Relaxed point defects in RbBa2As5 (Cmc21)

Each is one defect in a periodic cell, named by the atoms that it adds and removes. Nearby atoms may have rearranged, and its site needn't be the most stable one. Unless it was free, the lattice is the bulk crystal's, which may come from another functional.

Ge in place of one As atom (As59Ba24GeRb12, charge -1), relaxed in r2SCAN+rVV10:
96
Lattice="7.8808 0 11.7929 7.8808 0 -11.7929 -3.9404 15.7564 0" pbc="T T T"
As 3.937 15.162 -9.953
Ba 3.932 11.549 -9.684
As 5.939 3.636 -9.073
As 5.954 14.115 -9.058
As 5.866 8.875 -9.048
Ba 3.954 6.769 -7.366
Ba 7.887 1.593 -7.346
As 6.599 4.748 -6.938
As 2.665 9.978 -6.915
As 5.192 9.96 -6.907
As 1.257 15.215 -6.914
As 6.613 15.217 -6.919
Ge 9.167 4.729 -6.846
Rb 3.948 2.723 -5.93
Rb 7.878 7.957 -5.922
Rb 3.934 13.22 -5.931
As 7.882 0.587 -4.063
As 3.938 5.859 -4.065
As 0.003 11.099 -4.058
As 7.884 11.101 -4.057
Ba 7.873 4.231 -3.818
Ba 3.934 9.472 -3.791
Ba 0 14.723 -3.795
Ba 7.876 14.727 -3.792
As 2.017 1.643 -3.165
As 5.868 1.634 -3.161
As 9.896 1.643 -3.168
As 1.921 6.9 -3.154
As 5.866 12.149 -3.155
As 2.018 12.151 -3.156
As 9.899 12.151 -3.155
As 5.948 6.904 -3.145
As 9.816 6.899 -3.131
Ba 3.945 3.71 -1.466
Ba 11.814 3.716 -1.47
Ba 7.882 8.96 -1.45
Ba 3.941 14.222 -1.455
Ba -0.002 8.958 -1.443
As 2.679 0.533 -1.029
As 5.204 0.546 -1.01
As 10.561 0.539 -1.014
As 13.087 0.553 -1.007
As 1.265 5.808 -1.01
As 6.614 5.806 -1.007
As 9.143 5.81 -0.994
As 2.677 11.047 -1.017
As 10.558 11.049 -1.017
As 5.205 11.057 -1.012
Rb 0.019 2.56 0
Rb 7.881 2.559 -0.036
Rb 3.943 7.797 -0.018
Rb 11.824 7.8 -0.016
Rb 0.002 13.068 -0.025
Rb 7.881 13.068 -0.027
As 3.947 4.646 1.798
As 11.793 4.644 1.812
As -0.001 9.937 1.837
As 7.88 9.928 1.829
As 3.938 15.172 1.833
Ba 3.906 1.071 2.102
Ba 11.82 1.056 2.112
Ba 0.018 6.289 2.144
Ba 7.872 6.298 2.115
Ba 3.943 11.557 2.105
As 5.964 3.619 2.729
As 9.778 3.608 2.741
As 2.022 8.895 2.718
As 5.871 8.871 2.746
As 9.888 8.87 2.741
As 1.92 14.128 2.738
As 5.952 14.125 2.739
As 9.797 14.118 2.738
As 1.936 3.625 2.775
Ba 7.866 1.547 4.442
Ba 3.905 6.769 4.412
Ba -0.003 12.052 4.442
Ba 7.876 12.053 4.439
As 6.616 4.708 4.886
As 9.138 4.702 4.891
As 2.676 9.985 4.866
As 5.2 9.961 4.883
As 1.256 15.206 4.883
As 6.612 15.226 4.878
Rb 3.935 2.704 5.874
Rb 7.867 7.949 5.865
Rb 3.936 13.208 5.866
As 7.882 0.591 7.729
As 3.941 5.857 7.725
Ba 7.876 4.218 8.012
Ba 3.938 9.467 7.997
As 5.869 1.64 8.639
As 5.959 6.901 8.638
As 5.866 12.147 8.637
Ba 3.939 14.222 10.339
As 6.619 5.801 10.781
As 5.205 11.06 10.782

Ge in place of one As atom (As59Ba24GeRb12, charge +1), relaxed in r2SCAN+rVV10:
96
Lattice="7.8808 0 11.7929 7.8808 0 -11.7929 -3.9404 15.7564 0" pbc="T T T"
As 3.944 15.131 -9.992
Ba 3.932 11.535 -9.692
As 6.013 3.602 -9.082
As 5.96 14.104 -9.067
As 5.859 8.863 -9.029
Ba 7.85 1.367 -7.381
Ba 3.935 6.785 -7.32
As 6.734 4.69 -6.984
Ge 9.13 4.833 -6.989
As 2.689 9.937 -6.913
As 5.205 9.959 -6.899
As 1.25 15.186 -6.903
As 6.623 15.233 -6.938
Rb 3.945 2.698 -5.923
Rb 7.876 8 -5.864
Rb 3.939 13.182 -5.904
As 7.889 0.606 -4.055
As 0.009 11.094 -4.065
As 7.883 11.103 -4.054
As 3.962 5.832 -4.042
Ba 3.946 9.466 -3.773
Ba 0.004 14.712 -3.784
Ba 7.876 14.717 -3.786
Ba 7.879 4.244 -3.706
As 2.032 1.631 -3.151
As 9.901 1.657 -3.156
As 1.938 6.88 -3.167
As 9.9 12.147 -3.155
As 5.879 1.649 -3.138
As 5.959 6.902 -3.127
As 9.817 6.902 -3.115
As 2.017 12.137 -3.142
As 5.868 12.144 -3.144
Ba 0.001 8.967 -1.482
Ba 3.944 3.699 -1.429
Ba 11.832 3.7 -1.442
Ba 7.883 8.971 -1.442
Ba 3.945 14.209 -1.45
As 2.692 0.518 -1.021
As 5.215 0.538 -1.01
As 10.565 0.535 -1.03
As 13.088 0.539 -1.007
As 1.266 5.795 -1.037
As 6.622 5.791 -0.992
As 9.15 5.797 -0.983
As 2.68 11.032 -1.007
As 10.567 11.041 -1.02
As 5.204 11.051 -1.004
Rb 0.018 2.521 -0.06
Rb 7.89 2.534 -0.007
Rb 3.94 7.79 -0.012
Rb 11.828 7.79 -0.028
Rb 0.005 13.041 -0.027
Rb 7.886 13.042 -0.028
As 0.014 9.876 1.847
As 7.905 9.91 1.84
As 3.952 15.158 1.837
As 3.992 4.617 1.892
As 11.827 4.633 1.878
Ba -0.086 6.357 1.948
Ba 11.809 1.022 2.098
Ba 3.917 1.052 2.093
Ba 7.886 6.282 2.124
Ba 3.914 11.533 2.111
As 9.911 8.844 2.738
As 5.877 8.878 2.732
As 1.911 14.137 2.723
As 5.955 14.092 2.737
As 9.81 14.108 2.745
As 5.986 3.578 2.757
As 9.81 3.59 2.751
As 1.869 3.658 2.784
As 1.997 8.793 2.797
Ba 0.004 12.04 4.437
Ba 7.876 12.029 4.442
Ba 7.891 1.515 4.454
Ba 4.021 6.806 4.473
As 6.645 4.704 4.891
As 9.159 4.674 4.896
As 5.2 9.935 4.89
As 2.68 9.964 4.879
As 1.254 15.205 4.873
As 6.617 15.202 4.873
Rb 3.985 2.706 5.88
Rb 7.893 7.951 5.867
Rb 3.938 13.2 5.874
As 7.897 0.581 7.74
As 3.928 5.838 7.743
Ba 7.889 4.195 7.996
Ba 3.938 9.463 8.011
As 5.879 1.623 8.645
As 5.964 6.881 8.603
As 5.875 12.134 8.64
Ba 3.945 14.201 10.327
As 6.618 5.769 10.723
As 5.211 11.042 10.781

Cs in place of one Ba atom (As60Ba23CsRb12, charge -1), relaxed in r2SCAN+rVV10:
96
Lattice="7.8808 0 11.7929 7.8808 0 -11.7929 -3.9404 15.7564 0" pbc="T T T"
As 3.937 15.077 -9.995
Ba 3.927 11.558 -9.687
As 5.86 8.906 -9.052
As 5.965 14.098 -9.055
As 5.892 3.702 -8.984
Ba 3.934 6.823 -7.355
Cs 7.872 1.519 -7.281
As 6.61 4.896 -6.909
As 9.138 4.878 -6.896
As 2.668 10.003 -6.909
As 5.192 9.989 -6.906
As 1.183 15.175 -6.901
As 6.686 15.187 -6.91
Rb 4.004 2.696 -5.922
Rb 7.873 8.028 -5.907
Rb 3.932 13.29 -5.939
As 3.941 5.852 -4.057
As 0.008 11.109 -4.055
As 7.873 11.115 -4.048
As 7.884 0.583 -3.921
Ba 7.875 4.215 -3.812
Ba 3.938 9.476 -3.794
Ba -0.001 14.733 -3.771
Ba 7.873 14.734 -3.772
As 1.925 6.897 -3.151
As 5.957 6.896 -3.151
As 9.803 6.893 -3.151
As 2.023 12.159 -3.155
As 5.855 12.16 -3.153
As 9.894 12.153 -3.152
As 5.867 1.636 -3.076
As 9.897 1.643 -3.079
As 2.014 1.652 -3.143
Ba -0.001 8.968 -1.451
Ba 3.933 3.721 -1.43
Ba 11.825 3.723 -1.428
Ba 7.878 8.963 -1.449
Ba 3.937 14.207 -1.401
As 10.593 0.535 -0.954
As 2.648 0.563 -0.985
As 13.113 0.575 -0.98
As 1.262 5.818 -1.003
As 6.617 5.801 -1.011
As 9.143 5.814 -1.004
As 2.677 11.044 -1.018
As 10.558 11.038 -1.019
As 5.204 11.055 -1.012
As 5.169 0.543 -0.945
Rb 7.881 2.551 -0.011
Rb 3.947 7.819 -0.025
Rb 11.818 7.823 -0.019
Rb -0.015 13.068 -0.024
Rb 7.897 13.068 -0.023
Rb 0.002 2.572 0.095
As 3.959 4.733 1.829
As 11.794 4.737 1.832
As 0 9.944 1.831
As 7.875 9.93 1.831
As 3.935 15.178 1.85
Ba -0.008 6.34 2.12
Ba 7.876 6.296 2.115
Ba 3.939 11.56 2.108
Ba 3.901 1.072 2.158
Ba 11.847 1.072 2.157
As 2.017 8.896 2.728
As 5.87 8.878 2.75
As 1.912 14.127 2.714
As 5.959 14.127 2.708
As 9.787 14.101 2.743
As 5.945 3.635 2.755
As 9.809 3.637 2.762
As 1.978 3.703 2.816
As 9.88 8.885 2.752
Ba 7.874 1.569 4.446
Ba 3.933 6.813 4.437
Ba 0.003 12.047 4.447
Ba 7.865 12.047 4.442
As 6.606 4.727 4.894
As 9.142 4.712 4.903
As 2.678 9.99 4.872
As 5.198 9.972 4.888
As 1.3 15.189 4.885
As 6.569 15.207 4.874
Rb 3.867 2.693 5.872
Rb 7.875 7.964 5.872
Rb 3.935 13.214 5.886
As 7.881 0.609 7.731
As 3.941 5.852 7.738
Ba 7.877 4.217 8.022
Ba 3.935 9.469 8.003
As 5.866 1.65 8.649
As 5.957 6.899 8.64
As 5.869 12.149 8.639
Ba 3.94 14.218 10.324
As 6.618 5.805 10.783
As 5.2 11.051 10.778

Cs in place of one Ba atom (As60Ba23CsRb12, atomic moments summing to 0.5 μB), relaxed in r2SCAN+rVV10:
96
Lattice="7.8808 0 11.7929 7.8808 0 -11.7929 -3.9404 15.7564 0" pbc="T T T"
As 3.942 15.078 -9.989
Ba 3.925 11.559 -9.694
As 5.973 14.093 -9.069
As 5.931 3.724 -9.021
As 5.866 8.899 -9.033
Cs 7.875 1.477 -7.266
Ba 3.91 6.841 -7.334
As 6.65 4.892 -6.959
As 9.1 4.898 -6.959
As 2.672 9.991 -6.911
As 5.189 10.002 -6.906
As 1.179 15.189 -6.915
As 6.695 15.197 -6.93
Rb 3.994 2.713 -5.919
Rb 7.874 8.044 -5.892
Rb 3.935 13.296 -5.928
As 3.946 5.842 -4.058
As 0.01 11.107 -4.064
As 7.868 11.118 -4.056
As 7.881 0.589 -3.921
Ba 7.873 4.211 -3.769
Ba 3.935 9.482 -3.789
Ba 0.001 14.74 -3.776
Ba 7.863 14.744 -3.772
As 2.019 1.655 -3.155
As 1.928 6.896 -3.171
As 5.956 6.9 -3.162
As 9.801 6.892 -3.163
As 2.02 12.161 -3.158
As 5.853 12.163 -3.154
As 9.885 12.159 -3.16
As 5.864 1.643 -3.081
As 9.894 1.651 -3.083
Ba 0 8.981 -1.475
Ba 7.883 8.974 -1.456
Ba 3.932 3.72 -1.432
Ba 11.827 3.722 -1.429
Ba 3.939 14.214 -1.401
As 5.162 0.543 -0.956
As 10.594 0.533 -0.962
As 2.644 0.564 -0.996
As 13.11 0.577 -0.986
As 1.26 5.82 -1.028
As 6.617 5.803 -1.02
As 9.14 5.814 -1.014
As 2.676 11.048 -1.019
As 10.559 11.04 -1.029
As 5.199 11.06 -1.014
Rb 7.88 2.542 -0.007
Rb -0.002 2.561 0.048
Rb 3.946 7.821 -0.031
Rb 11.817 7.821 -0.027
Rb -0.017 13.059 -0.034
Rb 7.897 13.06 -0.029
As 0.003 9.938 1.832
As 7.882 9.932 1.829
As 3.946 15.191 1.849
As 3.972 4.738 1.851
As 11.792 4.747 1.851
Ba -0.011 6.387 2.028
Ba 3.892 1.067 2.131
Ba 11.847 1.063 2.141
Ba 7.873 6.295 2.109
Ba 3.936 11.572 2.103
As 2.019 8.893 2.737
As 5.869 8.889 2.736
As 9.883 8.88 2.743
As 1.909 14.143 2.695
As 5.966 14.131 2.695
As 9.789 14.101 2.737
As 5.943 3.624 2.76
As 9.818 3.633 2.762
As 1.942 3.732 2.78
Ba 0.004 12.047 4.437
Ba 7.866 12.049 4.439
Ba 7.878 1.563 4.461
Ba 3.958 6.837 4.451
As 6.612 4.73 4.888
As 9.143 4.712 4.896
As 2.681 10 4.87
As 5.198 9.973 4.881
As 1.298 15.188 4.867
As 6.571 15.197 4.868
Rb 3.88 2.717 5.874
Rb 7.878 7.971 5.868
Rb 3.941 13.206 5.88
As 7.881 0.607 7.742
As 3.936 5.843 7.732
Ba 7.875 4.208 8.005
Ba 3.93 9.477 8.003
As 5.86 1.65 8.642
As 5.951 6.901 8.617
As 5.875 12.146 8.638
Ba 3.941 14.215 10.331
As 6.615 5.802 10.753
As 5.198 11.051 10.776

One interstitial H atom (As30Ba12HRb6, charge +1), loosely relaxed in r2SCAN+rVV10:
49
Lattice="0 -10.5043 0 0 0 -11.7929 11.8211 -5.2521 0" pbc="T T T"
As 0.039 -0.63 -9.981
As 7.95 -11.073 -9.928
As 3.979 -5.826 -9.904
Ba 11.663 -9.433 -9.816
Ba 3.871 -9.487 -9.685
Ba 7.825 -4.224 -9.695
As 5.895 -12.075 -9.069
As 1.889 -6.819 -9.093
As 9.803 -6.842 -9.051
As 9.915 -12.201 -9.041
As 5.941 -6.939 -9.041
As 1.975 -1.732 -8.995
Ba 11.757 -14.333 -7.387
Ba 7.884 -8.953 -7.33
Ba 4.02 -3.663 -7.315
As 5.221 -11.059 -6.902
As 10.621 -11.061 -6.929
As 2.689 -11.021 -6.933
As 1.291 -5.811 -6.939
As 6.627 -5.78 -6.936
As 9.142 -5.838 -6.882
H 1.41 -7.061 -6.029
Rb 7.897 -13.049 -5.894
Rb 4.054 -7.834 -5.882
Rb 0.003 -2.531 -5.883
As 11.816 -15.139 -4.076
As 7.873 -9.927 -4.054
As 3.942 -4.688 -4.062
Ba 3.927 -11.526 -3.784
Ba 7.846 -6.271 -3.782
Ba 11.746 -11.541 -3.718
As 2.002 -8.833 -3.158
As 9.864 -8.83 -3.161
As 1.931 -3.641 -3.168
As 9.802 -14.13 -3.126
As 5.885 -8.877 -3.112
As 5.924 -3.593 -3.135
Ba 0.014 -1.527 -1.49
Ba 7.869 -12.05 -1.425
Ba 3.949 -6.789 -1.427
As 10.534 -9.945 -1.062
As 5.189 -9.963 -0.997
As 2.663 -9.939 -1.032
As 1.25 -4.698 -1.032
As 6.604 -4.691 -1.022
As 9.135 -4.72 -1.006
Rb 11.807 -13.222 -0.04
Rb 7.865 -7.951 -0.025
Rb 3.923 -2.702 -0.008

One interstitial H atom (As30Ba12HRb6, charge -1), loosely relaxed in r2SCAN+rVV10:
49
Lattice="0 -10.5043 0 0 0 -11.7929 11.8211 -5.2521 0" pbc="T T T"
Rb 3.946 -2.674 -11.788
Rb 7.871 -7.996 -11.741
As 7.859 -11.107 -9.959
As 3.885 -5.826 -9.943
As 11.728 -5.784 -9.844
Ba 3.905 -9.456 -9.663
Ba 11.791 -9.462 -9.666
Ba 7.893 -4.264 -9.618
As 5.84 -12.143 -9.05
As 9.842 -12.136 -8.975
As 1.878 -6.897 -9.037
As 5.878 -6.874 -8.999
As 1.941 -1.596 -9.014
As 9.782 -6.939 -8.942
Ba 7.828 -8.96 -7.321
Ba 3.915 -3.688 -7.347
Ba 11.729 -14.159 -7.173
As 2.649 -11.034 -6.88
As 5.169 -11.024 -6.922
As 10.552 -10.908 -6.927
As 1.265 -5.793 -6.911
As 6.561 -5.838 -6.834
As 9.105 -5.817 -6.844
Rb 7.73 -13.025 -6.002
Rb 3.916 -7.793 -5.864
Rb 11.817 -7.788 -5.882
H 10.229 -13.201 -4.998
As 0.096 -10.078 -4.011
As 7.898 -9.919 -4.025
As 3.865 -4.606 -4.047
Ba 3.981 -11.504 -3.763
Ba 0.111 -6.168 -3.794
As 9.927 -13.971 -3.659
Ba 7.974 -6.214 -3.68
As 2.005 -8.852 -3.093
As 9.9 -8.871 -3.092
As 5.912 -8.841 -3.122
As 5.911 -3.637 -3.12
As 1.933 -3.492 -3.054
Ba 7.981 -12.206 -1.493
Ba 3.983 -6.78 -1.435
Ba 11.769 -6.766 -1.298
As 5.242 -9.976 -1.005
As 10.563 -9.998 -0.987
As 2.694 -9.907 -0.974
As 1.28 -4.67 -0.97
As 9.021 -4.824 -0.856
As 6.573 -4.73 -0.921
Rb 11.761 -13.245 -0.01

One interstitial H atom (As30Ba12HRb6, atomic moments summing to 0.5 μB), loosely relaxed in r2SCAN+rVV10:
49
Lattice="0 -10.5043 0 0 0 -11.7929 11.8211 -5.2521 0" pbc="T T T"
Rb 3.937 -2.675 -11.782
Rb 7.868 -8.008 -11.746
As 7.87 -11.119 -9.953
As 3.899 -5.827 -9.922
As 11.743 -5.796 -9.832
Ba 3.897 -9.455 -9.669
Ba 11.792 -9.449 -9.693
Ba 7.879 -4.25 -9.641
As 9.851 -12.155 -8.969
As 5.843 -12.137 -9.041
As 1.873 -6.89 -9.046
As 5.896 -6.88 -8.998
As 9.769 -6.929 -8.951
As 1.95 -1.609 -9.01
Ba 7.82 -8.988 -7.315
Ba 3.916 -3.686 -7.328
Ba 11.743 -14.182 -7.154
As 2.654 -11.034 -6.881
As 5.161 -11.022 -6.92
As 10.562 -10.914 -6.948
As 1.24 -5.802 -6.927
As 9.098 -5.806 -6.863
As 6.585 -5.851 -6.839
Rb 7.72 -13.021 -5.993
Rb 3.917 -7.788 -5.867
Rb 11.819 -7.78 -5.874
H 10.238 -13.187 -4.996
As 0.095 -10.079 -3.996
As 7.891 -9.904 -4.02
As 3.856 -4.608 -4.036
Ba 3.987 -11.505 -3.768
Ba 0.112 -6.165 -3.786
As 9.925 -13.969 -3.668
Ba 7.982 -6.215 -3.69
As 2.013 -8.856 -3.1
As 9.894 -8.861 -3.076
As 5.901 -8.83 -3.128
As 5.909 -3.654 -3.104
As 1.931 -3.485 -3.051
Ba 7.981 -12.179 -1.495
Ba 3.978 -6.771 -1.422
Ba 11.775 -6.767 -1.29
As 5.231 -9.968 -1.01
As 10.564 -9.997 -0.984
As 2.696 -9.911 -0.983
As 1.275 -4.679 -0.976
As 9.01 -4.814 -0.87
As 6.574 -4.724 -0.916
Rb 11.76 -13.258 -0.022
